Relaxed crystal structures

Y6CdSi2 (Immm), relaxed in r2SCAN:
{"group": "Immm", "cell": {"a": 9.604, "b": 9.639, "c": 10.344}, "sites": [["Y", "8l", 0, 0.3002, 0.3217], ["Y", "8m", 0.1981, 0, 0.2459], ["Y", "8n", 0.1796, 0.2729, 0], ["Cd", "2a", 0, 0, 0], ["Cd", "2c", 0.5, 0.5, 0], ["Si", "4e", 0.3542, 0, 0], ["Si", "4j", 0.5, 0, 0.3836]]}

Y6Ag2In (Immm), relaxed in r2SCAN:
{"group": "Immm", "cell": {"a": 9.978, "b": 9.802, "c": 10.432}, "sites": [["Y", "8l", 0, 0.2085, 0.1759], ["Y", "8m", 0.3023, 0, 0.2386], ["Y", "8n", 0.3164, 0.2794, 0], ["Ag", "4e", 0.1485, 0, 0], ["Ag", "4i", 0, 0, 0.3703], ["In", "2b", 0, 0.5, 0.5], ["In", "2d", 0.5, 0, 0.5]]}

Sc6Ni2Sn (Immm), relaxed in r2SCAN:
{"group": "Immm", "cell": {"a": 8.808, "b": 8.937, "c": 9.377}, "sites": [["Sc", "8l", 0, 0.2852, 0.2303], ["Sc", "8m", 0.1998, 0, 0.1762], ["Sc", "8n", 0.2953, 0.3154, 0], ["Ni", "4g", 0, 0.1435, 0], ["Ni", "4i", 0, 0, 0.3687], ["Sn", "2b", 0, 0.5, 0.5], ["Sn", "2d", 0.5, 0, 0.5]]}
